Relaxed structures from a DFT study of a Si dangling bond (backed by two Si and one O) near the interface of SiO2 on Si(001) (model 3)

They can include metastable forms and reference structures, such as a clean host or a free molecule. Learned potentials proposed many of the starting structures, and made any amorphous part.

A periodic cell (H5O69Si133, net moment 1 μB), relaxed in HSE06:
207
Lattice="10.8886 0 0 0 10.8886 0 0.5359 0.1607 30.0152" pbc="T T T"
O 2.838 8.152 0.182
O 8.332 2.698 0.272
Si 1.668 7.08 0.643
Si 4.316 4.085 0.663
Si 3.976 9.247 0.662
Si 7.255 1.559 0.784
Si 9.46 3.761 0.826
Si 7.559 7.419 0.781
Si 9.27 9.184 0.818
Si 1.027 0.827 1.075
Si 2.837 5.428 1.914
Si 5.664 2.762 2.044
Si 8.374 5.519 1.978
Si 0.151 8.204 2.04
Si 5.648 8.186 1.964
Si 2.907 10.822 2.056
Si 8.328 10.877 2.14
Si 0.097 2.643 2.167
Si 4.27 6.763 3.3
Si 4.263 1.372 3.358
Si 1.52 4.089 3.36
Si 6.996 4.16 3.385
Si 9.75 6.776 3.411
Si 1.518 9.517 3.435
Si 6.877 9.567 3.434
Si 9.673 1.303 3.533
Si 2.882 2.723 4.714
Si 5.593 5.454 4.739
Si 2.905 8.115 4.711
Si 8.31 8.161 4.708
Si 5.564 0.033 4.795
Si 8.307 2.747 4.771
Si 0.19 5.421 4.776
Si 0.173 10.85 4.823
Si 1.526 1.368 6.111
Si 6.946 1.39 6.127
Si 4.239 4.083 6.09
Si 9.694 4.073 6.121
Si 1.553 6.787 6.111
Si 6.958 6.817 6.097
Si 4.212 9.512 6.1
Si 9.661 9.495 6.119
Si 8.321 5.442 7.446
Si 0.158 8.142 7.447
Si 0.158 2.709 7.477
Si 5.589 2.74 7.468
Si 2.893 5.433 7.476
Si 5.592 8.177 7.458
Si 2.863 10.88 7.459
Si 8.315 10.893 7.462
Si 4.222 1.37 8.795
Si 9.674 1.354 8.839
Si 1.525 4.067 8.822
Si 6.965 4.091 8.821
Si 4.244 6.812 8.835
Si 9.691 6.786 8.802
Si 1.494 9.52 8.811
Si 6.939 9.546 8.818
Si 8.311 8.15 10.124
Si 2.891 2.717 10.177
Si 8.308 2.726 10.195
Si 5.617 5.449 10.181
Si 11.046 5.421 10.159
Si 2.859 8.178 10.178
Si 5.567 10.926 10.158
Si 11.037 10.871 10.183
Si 1.534 1.347 11.52
Si 6.892 1.396 11.547
Si 4.261 4.085 11.536
Si 9.692 4.087 11.542
Si 1.517 6.769 11.519
Si 6.98 6.813 11.531
Si 9.641 9.492 11.493
Si 4.206 9.585 11.52
Si 10.973 8.086 12.826
Si 5.592 8.218 12.807
Si 8.228 10.837 12.803
Si 11.073 2.706 12.85
Si 2.924 5.447 12.886
Si 8.336 5.451 12.913
Si 2.866 10.919 12.945
Si 5.576 2.772 12.982
Si 9.611 1.313 14.052
Si 1.443 9.434 14.121
Si 1.573 4.052 14.214
Si 4.293 6.89 14.195
Si 6.895 9.522 14.244
Si 6.979 4.162 14.333
Si 9.67 6.792 14.32
Si 4.213 1.409 14.373
Si 10.889 10.751 15.37
Si 8.39 2.676 15.507
Si 2.826 8.171 15.508
Si 11.114 5.391 15.566
Si 5.774 5.761 15.642
Si 8.259 8.186 15.63
Si 3.049 2.971 15.746
Si 5.593 10.902 15.661
O 1.062 0.875 16.099
Si 10.116 3.652 16.753
Si 4.222 4.628 16.848
Si 7.278 1.156 16.903
Si 1.797 6.559 16.873
Si 4.012 9.632 16.868
Si 9.402 9.755 16.877
Si 0.821 2.013 17.224
O 2.337 2.603 17.231
Si 6.912 7.132 17.251
O 3.019 5.607 17.404
O 8.353 10.909 17.408
H 3.103 10.565 17.587
O 5.026 4.011 18.119
H 9.701 4.043 18.112
O 6.766 2.011 18.194
O 1.067 7.199 18.177
O 9.996 8.988 18.197
Si 5.374 8.541 18.372
O 11.18 1.242 18.541
Si 6.316 3.41 18.866
O 7.556 4.463 18.906
O 9.554 6.443 18.944
Si 10.616 7.677 18.927
Si 7.982 6.027 19.13
O 5.972 9.826 19.223
O 4.769 7.524 19.518
Si 10.901 1.245 20.126
O 5.839 3.117 20.364
O 11.043 8.134 20.416
O 9.314 1.181 20.493
O 4.655 0.795 20.744
O 0.646 2.606 20.681
O 7.717 6.328 20.719
Si 5.636 10.406 20.703
O 0.684 10.78 20.724
O 3.242 2.958 20.97
Si 4.557 7.677 21.121
Si 4.704 2.346 21.205
O 7.025 10.884 21.345
O 1.594 4.957 21.391
Si 10.92 9.439 21.36
O 3.038 7.257 21.463
O 4.896 9.214 21.519
Si 8.58 0.242 21.603
Si 1.78 3.34 21.552
O 9.339 9.705 21.604
O 5.525 6.717 21.975
Si 7.012 6.13 22.17
Si 2.325 6.074 22.3
O 6.957 4.574 22.628
O 5.178 2.544 22.74
O 0.764 9.169 22.761
O 8.723 0.935 23.044
O 1.548 2.813 23.055
O 3.467 5.267 23.112
O 1.317 6.694 23.387
O 7.726 6.967 23.363
Si 6.174 3.511 23.576
H 1.989 3.232 23.798
Si 0.66 8.063 23.927
O 10.025 7.75 24.275
O 7.18 2.565 24.401
Si 8.055 1.211 24.477
Si 3.906 5.123 24.648
O 5.318 4.354 24.662
Si 8.578 7.247 24.71
O 7.138 10.823 24.917
O 1.398 8.607 25.233
O 2.733 4.212 25.301
O 4.039 6.569 25.334
O 9.277 1.469 25.496
O 8.697 5.865 25.558
O 7.957 8.416 25.653
O 5.441 8.8 25.752
H 2.898 10.577 25.762
Si 6.86 9.578 25.924
O 0.701 2.75 26.102
Si 4.527 7.643 26.441
Si 2.175 9.451 26.364
Si 10.113 2.278 26.601
Si 1.981 3.599 26.59
O 9.311 3.64 26.972
Si 8.921 5.213 27.02
O 3.236 8.409 27.048
O 3.016 2.623 27.346
O 1.102 10.024 27.429
O 6.885 10.229 27.415
O 5.219 4.098 27.486
O 1.576 4.836 27.538
O 5.336 6.79 27.565
O 10.324 1.227 27.816
O 7.537 5.346 27.839
O 10.121 6.039 27.764
O 5.255 1.434 27.876
Si 4.432 2.805 28.091
Si 5.958 5.4 28.13
Si 6.122 0.228 28.533
Si 11.182 10.919 28.496
Si 0.552 5.532 28.569
O 1.363 6.696 29.345
O 10.21 9.934 29.339
H 7.777 7.318 29.373
O 5.134 10.134 29.353
O 1.37 0.745 29.484
O 7.213 0.919 29.499
O 10.925 4.407 29.597
O 4.159 3.142 29.659
O 5.712 5.296 29.733

A periodic cell (H11O138Si266, charge +1), relaxed in HSE06:
415
Lattice="10.8886 10.8886 0 -10.8886 10.8886 0 0.5359 0.1607 30.0152" pbc="T T T"
O -8.084 8.15 0.173
O 2.824 8.182 0.174
O -2.549 2.687 0.26
O -2.583 13.585 0.274
Si 1.657 7.106 0.618
Si -6.917 9.21 0.641
Si 3.938 9.313 0.637
Si 4.402 15.003 0.638
Si 1.648 17.946 0.624
Si 1.286 12.154 0.719
Si -6.603 14.952 0.669
Si -1.454 3.783 0.801
Si -3.409 7.359 0.792
Si -1.739 9.103 0.759
Si -3.654 12.437 0.769
Si 7.248 12.448 0.776
Si -1.453 14.641 0.847
Si -3.389 18.288 0.758
Si -1.675 20.031 0.778
Si -9.602 12.001 1.02
Si 2.822 5.45 1.898
Si 5.609 8.217 1.935
Si 2.822 16.279 1.874
Si -2.546 5.504 1.991
Si -5.285 8.153 1.983
Si 0.095 8.214 1.982
Si 2.828 10.91 1.983
Si -5.244 13.634 2.04
Si -2.558 16.407 1.965
Si 0.107 19.067 2.007
Si -7.943 10.806 2.068
Si -2.596 10.839 2.104
Si 8.309 10.853 2.113
Si 5.677 13.654 2.057
Si 0.079 2.705 2.186
Si 0.051 13.487 2.185
Si 4.251 6.785 3.276
Si 4.231 12.267 3.329
Si 1.489 14.954 3.334
Si 4.227 17.617 3.286
Si 1.531 4.12 3.377
Si -3.9 4.151 3.4
Si -1.156 6.786 3.386
Si -9.438 9.52 3.406
Si -4.041 9.554 3.42
Si 1.46 9.566 3.362
Si 6.857 9.563 3.419
Si -6.628 12.271 3.385
Si -3.927 15.049 3.374
Si -1.178 17.659 3.398
Si -1.26 12.145 3.523
Si 9.673 12.149 3.508
Si 2.867 8.161 4.647
Si -5.317 5.45 4.742
Si -8.007 8.123 4.676
Si -2.6 8.156 4.699
Si -8.02 13.619 4.729
Si -2.605 13.627 4.744
Si 2.863 13.614 4.703
Si 0.17 16.306 4.748
Si -5.321 16.358 4.726
Si -2.602 19.05 4.702
Si -2.567 2.744 4.753
Si 0.168 5.443 4.769
Si -10.728 10.849 4.839
Si 0.144 10.842 4.824
Si -5.333 10.91 4.8
Si 5.542 10.93 4.765
Si -1.197 4.075 6.113
Si -3.951 6.815 6.089
Si 1.541 6.819 6.078
Si -6.701 9.508 6.087
Si -1.251 9.488 6.117
Si 4.186 9.523 6.068
Si -9.375 12.261 6.117
Si -3.957 12.282 6.12
Si 1.505 12.257 6.096
Si 6.939 12.274 6.099
Si -6.661 14.987 6.089
Si -1.213 14.954 6.095
Si 4.217 14.968 6.083
Si -3.953 17.706 6.089
Si 1.522 17.684 6.081
Si -1.253 20.379 6.118
Si -2.585 5.438 7.437
Si 0.14 8.142 7.442
Si 5.564 8.184 7.439
Si 2.845 10.882 7.444
Si -2.584 16.325 7.43
Si 0.139 19.028 7.441
Si 0.144 2.714 7.48
Si 2.872 5.456 7.459
Si -5.317 8.175 7.452
Si -8.04 10.876 7.458
Si -2.592 10.894 7.458
Si 8.293 10.896 7.457
Si -5.315 13.633 7.463
Si 0.139 13.599 7.464
Si 5.582 13.629 7.451
Si 2.873 16.334 7.458
Si 1.514 4.081 8.812
Si -1.212 6.781 8.794
Si 4.228 6.82 8.826
Si -3.971 9.548 8.812
Si 1.479 9.522 8.8
Si 6.915 9.546 8.807
Si -1.23 12.245 8.831
Si 9.655 12.245 8.834
Si -6.68 12.26 8.787
Si 4.212 12.257 8.777
Si -3.937 14.982 8.813
Si 1.506 14.963 8.804
Si 6.95 14.978 8.812
Si -1.217 17.669 8.791
Si 4.225 17.701 8.828
Si 1.476 20.406 8.804
Si -2.594 8.149 10.117
Si -2.597 19.037 10.115
Si 0.142 5.423 10.16
Si 2.842 8.182 10.175
Si -5.337 10.929 10.158
Si 0.134 10.873 10.175
Si 5.55 10.928 10.155
Si -8.012 13.612 10.17
Si -2.597 13.617 10.192
Si 2.879 13.611 10.16
Si 8.291 13.617 10.194
Si -5.287 16.342 10.173
Si 0.141 16.312 10.155
Si 5.601 16.338 10.174
Si 2.843 19.068 10.177
Si 0.131 21.759 10.177
Si -1.212 4.087 11.54
Si -3.923 6.812 11.524
Si 1.503 6.771 11.518
Si -1.26 9.493 11.485
Si 9.625 9.491 11.486
Si -6.7 9.587 11.515
Si 4.189 9.586 11.515
Si -9.369 12.238 11.509
Si 1.523 12.238 11.505
Si -4.01 12.287 11.545
Si 6.877 12.285 11.544
Si -6.639 14.975 11.529
Si -1.213 14.976 11.537
Si 4.247 14.972 11.527
Si -3.924 17.702 11.526
Si 1.501 17.658 11.517
Si 0.17 2.704 12.848
Si 0.072 8.089 12.827
Si -5.311 8.219 12.803
Si 5.576 8.218 12.806
Si -2.671 10.838 12.799
Si 8.215 10.837 12.801
Si 0.172 13.593 12.843
Si 0.071 18.977 12.827
Si 2.911 5.444 12.886
Si -2.568 5.451 12.912
Si -8.039 10.922 12.94
Si 2.851 10.922 12.939
Si -2.568 16.34 12.911
Si 2.911 16.333 12.884
Si -5.328 13.664 12.984
Si 5.56 13.662 12.982
Si -1.285 12.2 14.048
Si 1.435 9.438 14.12
Si 9.601 12.199 14.051
Si 1.433 20.328 14.12
Si 1.561 4.046 14.214
Si 4.279 6.887 14.193
Si -4.005 9.523 14.238
Si 6.881 9.523 14.24
Si 1.56 14.937 14.211
Si 4.278 17.777 14.19
Si -1.23 6.792 14.317
Si -3.922 15.05 14.332
Si 6.965 15.05 14.331
Si -1.231 17.68 14.318
Si -6.694 12.298 14.372
Si 4.196 12.296 14.37
Si -0.005 10.755 15.374
Si 10.881 10.754 15.376
Si 2.817 8.173 15.51
Si -2.506 13.561 15.504
Si 8.379 13.561 15.506
Si 2.817 19.063 15.509
Si 0.215 5.387 15.565
Si -5.126 5.765 15.642
Si 5.76 5.761 15.646
Si -2.64 8.189 15.631
Si 8.246 8.188 15.631
Si 0.215 16.277 15.565
Si -5.307 10.902 15.659
Si 5.579 10.9 15.662
Si 3.035 13.859 15.746
Si 3.032 2.968 15.755
O 1.05 0.885 16.099
O 1.056 11.777 16.088
Si -0.785 3.652 16.754
Si -0.781 14.539 16.754
Si 4.21 15.521 16.848
Si 4.209 4.629 16.857
Si 1.783 6.56 16.869
Si -6.883 9.635 16.872
Si 4.002 9.633 16.876
Si -1.496 9.758 16.882
Si 9.39 9.756 16.882
Si -3.624 12.046 16.898
Si 7.263 12.044 16.901
Si 1.785 17.45 16.868
Si 0.807 2.014 17.235
O 2.323 2.606 17.243
Si 0.816 12.904 17.227
O 2.33 13.497 17.235
Si -3.986 7.135 17.252
Si 6.901 7.134 17.253
O 3.004 5.609 17.405
O -2.546 10.913 17.405
O 8.341 10.911 17.407
O 3.005 16.497 17.401
H -7.797 10.572 17.58
H 3.087 10.569 17.583
H -1.203 4.049 18.109
O -5.88 14.902 18.132
H -1.2 14.932 18.11
O 5.011 14.9 18.119
O 1.053 7.205 18.17
O -0.906 8.993 18.204
O -4.14 12.903 18.185
O 6.75 12.9 18.19
O 1.057 18.095 18.172
O -0.906 19.879 18.203
Si -5.521 8.544 18.38
Si 5.367 8.544 18.383
O 0.297 12.126 18.544
O 0.28 1.241 18.553
O -3.345 4.461 18.898
O -1.343 6.447 18.947
Si -0.281 7.681 18.931
Si -4.583 14.298 18.868
Si 6.302 14.298 18.865
O -3.343 15.351 18.899
O -1.341 17.331 18.938
Si -0.281 18.567 18.928
Si -2.914 6.023 19.127
Si -2.912 16.913 19.125
O -4.916 9.824 19.233
O 5.972 9.826 19.233
O -6.128 7.526 19.523
O 4.765 7.526 19.53
Si 0.014 1.244 20.142
Si 0.019 12.131 20.13
O 0.159 8.136 20.417
O -5.044 14 20.37
O 5.826 14.006 20.363
O 0.148 19.018 20.419
O -1.568 12.06 20.496
O 9.319 12.083 20.527
O 0.666 2.602 20.687
O -3.18 6.313 20.716
Si -5.242 10.398 20.718
Si 5.635 10.409 20.712
O -10.211 10.773 20.736
O 0.695 10.78 20.732
O 4.644 11.681 20.744
O 0.646 13.497 20.683
O -3.171 17.209 20.716
O -6.222 11.677 20.765
O -7.629 13.848 21.005
O 3.235 13.853 20.992
Si -6.333 7.671 21.128
Si 4.564 7.675 21.136
Si -6.169 13.228 21.224
Si 4.695 13.231 21.208
O 1.595 4.953 21.429
Si 0.048 9.437 21.369
O -3.85 10.871 21.361
O 7.019 10.904 21.355
O 1.576 15.852 21.422
Si 0.019 20.321 21.365
O 3.048 7.25 21.487
O -5.981 9.203 21.533
O 4.906 9.212 21.533
O 3.036 18.144 21.475
Si 1.79 3.334 21.572
O -1.531 9.702 21.625
O 9.324 9.698 21.597
Si -2.294 11.125 21.613
Si 8.577 11.131 21.619
Si 1.769 14.233 21.566
O -5.37 6.698 21.974
O 5.535 6.711 21.985
Si -3.881 6.115 22.167
Si -3.868 17.007 22.169
Si 2.339 6.069 22.33
Si 2.325 16.966 22.321
O -3.93 4.561 22.64
O -3.916 15.451 22.63
O 5.184 13.415 22.741
O 0.79 9.162 22.767
O -5.675 13.415 22.758
O 0.733 20.05 22.778
O 1.549 2.793 23.07
O 3.483 5.248 23.129
O -2.14 11.828 23.051
O 8.73 11.79 23.079
O 1.529 13.698 23.067
O 3.467 16.144 23.119
O 1.355 6.702 23.436
O -3.164 6.962 23.351
O 1.352 17.602 23.433
O -3.147 17.835 23.363
Si -4.682 14.388 23.588
Si 6.175 14.381 23.58
H 2.008 3.199 23.808
H 1.971 14.116 23.809
Si 0.671 8.071 23.945
Si 0.654 18.956 23.955
O -0.86 7.751 24.257
O -0.857 18.599 24.315
O 7.178 13.431 24.412
O -3.665 13.456 24.424
Si -2.8 12.094 24.488
Si 8.046 12.074 24.502
Si 3.93 5.098 24.659
Si -2.306 7.243 24.69
O -5.541 15.231 24.676
O 5.31 15.218 24.664
Si 3.904 15.996 24.653
Si -2.311 18.094 24.722
O -3.732 10.821 24.91
O 7.132 10.794 24.941
O 2.77 4.167 25.316
O 1.362 8.637 25.272
O 2.722 15.097 25.313
O 4.044 17.442 25.344
O 1.356 19.548 25.268
O 4.043 6.542 25.353
O -2.175 5.855 25.531
O -1.582 12.31 25.527
O 9.252 12.327 25.55
O -2.934 8.402 25.645
O -2.204 16.704 25.564
O 7.944 8.37 25.664
O -5.451 8.809 25.708
O 5.428 8.785 25.79
H -7.99 10.602 25.771
Si 6.861 9.542 25.94
Si -4.026 9.571 25.901
H 2.851 10.584 25.899
O 0.689 2.745 26.08
O 0.745 13.562 26.17
Si -6.352 7.654 26.417
Si 2.14 9.424 26.445
Si -8.703 9.475 26.379
Si 4.517 7.617 26.462
Si -0.777 2.278 26.61
Si 1.977 3.574 26.583
Si -0.746 13.106 26.645
Si 2.008 14.462 26.612
O -1.57 3.643 26.982
Si -1.942 5.225 26.997
O -7.64 8.42 27.034
O -1.546 14.478 26.993
Si -1.975 16.044 27.021
O 3.216 8.361 27.073
O -4.023 10.218 27.398
O 6.918 10.181 27.439
O -7.923 13.462 27.378
O 3.103 13.537 27.354
O 5.295 15.041 27.436
O 1.589 4.809 27.539
O -5.72 14.955 27.502
O 1.173 20.954 27.507
O -5.518 6.838 27.552
O 5.336 6.758 27.581
O 1.085 9.943 27.561
O 1.57 15.684 27.565
O -0.733 6.051 27.725
O -3.304 5.396 27.839
O 5.357 12.338 27.765
O -3.368 16.156 27.833
O -0.788 16.888 27.77
O -0.512 1.258 27.855
O -0.549 12.057 27.874
O -5.676 12.295 27.89
Si 4.557 13.717 28.025
Si -6.499 13.662 28.104
Si -4.944 16.248 28.128
Si 6.004 16.343 28.11
Si 0.567 5.538 28.546
Si 11.15 10.899 28.528
Si -4.778 11.098 28.519
Si 6.14 11.12 28.501
Si 0.128 10.755 28.575
Si 0.535 16.391 28.574
O -0.973 9.731 29.198
O 1.385 6.7 29.313
O 10.146 9.894 29.293
O -5.757 10.11 29.349
O 5.092 10.194 29.318
O 1.343 17.578 29.325
H -3.151 18.185 29.347
H -3.175 7.275 29.382
O -3.697 11.81 29.478
O 7.209 11.807 29.496
O 0.029 4.432 29.592
O 4.401 14.012 29.611
O 0.029 15.29 29.631
O -9.645 11.539 29.689
O -6.796 13.995 29.681
O -5.189 16.134 29.733
O 5.753 16.251 29.717
H 2.37 13.248 29.751
O 0.946 11.222 29.886
